Relaxed point defects in MgCd4O5 (I4/m)

Each is one defect in a periodic cell, named by the atoms that it adds and removes. Nearby atoms may have rearranged, and its site needn't be the most stable one. Unless it was free, the lattice is the bulk crystal's, which may come from another functional.

One O vacancy (Cd32Mg8O39), relaxed in r2SCAN:
79
Lattice="-7.3151 7.3151 0 7.3151 0 9.246 14.6303 14.6303 18.492" pbc="T T T"
O -1.606 4.302 2.312
Cd -5.129 8.035 2.312
Cd 1.475 2.949 4.625
O 0.638 5.273 4.581
O -2.045 6.685 4.616
Cd -2.948 8.795 4.626
Mg 0.001 7.311 4.701
O 4.292 1.606 6.936
Mg 3.665 3.667 6.95
Cd 0.713 5.132 6.927
O 3.011 5.724 6.938
O -0.004 7.308 6.914
Cd 2.186 8.035 6.934
Cd -0.721 9.499 6.937
O -1.606 11.618 6.934
O 6.651 2.005 9.246
O 3.702 3.684 9.246
Cd 5.937 4.4 9.246
Cd 2.952 5.86 9.246
O 5.298 6.678 9.246
O 2.047 7.996 9.246
Cd 4.347 8.805 9.246
Cd 1.433 10.301 9.246
O 3.65 10.978 9.246
O 7.32 7.301 11.39
Cd 8.023 5.13 11.5
O 8.915 3.01 11.572
Cd 5.133 6.61 11.561
O 4.306 8.925 11.557
Cd 6.597 9.51 11.576
Mg 3.658 10.974 11.567
O 5.712 11.628 11.571
O 3.002 13.025 11.551
Cd 2.174 15.349 11.56
Cd 10.253 5.841 13.867
O 9.355 7.952 13.861
O 6.679 9.352 13.864
Cd 8.79 10.264 13.867
O 3.658 10.978 13.865
O 10.973 10.978 13.873
Cd 5.84 11.694 13.876
O 7.953 12.588 13.911
O 5.27 14 13.876
Cd 4.367 16.11 13.866
Cd 12.448 6.61 16.177
O 11.621 8.925 16.181
O 8.915 10.325 16.166
Mg 10.973 10.974 16.171
Cd 8.023 12.445 16.238
O 10.317 13.025 16.187
Cd 9.489 15.349 16.178
Cd 6.597 16.825 16.162
O 5.712 18.943 16.167
O 7.32 14.616 16.348
Mg 14.567 7.522 18.492
O 13.973 9.467 18.492
Cd 13.155 11.702 18.492
Cd 10.25 13.148 18.492
O 12.544 13.975 18.492
Mg 14.627 14.626 18.492
O 9.339 15.241 18.492
Cd 11.684 16.113 18.492
Cd 8.815 17.613 18.492
O 7.966 19.914 18.492
O 16.237 10.34 20.796
Cd 15.343 12.447 20.811
Cd 12.435 13.919 20.805
O 14.627 14.623 20.824
O 11.608 16.236 20.802
Cd 13.909 16.814 20.801
Mg 10.98 18.298 20.788
O 10.326 20.354 20.8
Mg 14.631 14.626 23.037
Cd 17.568 13.156 23.117
O 16.67 15.268 23.123
O 13.994 16.667 23.12
Cd 13.155 19.01 23.108
Cd 19.75 13.919 25.424
O 16.237 17.655 25.434
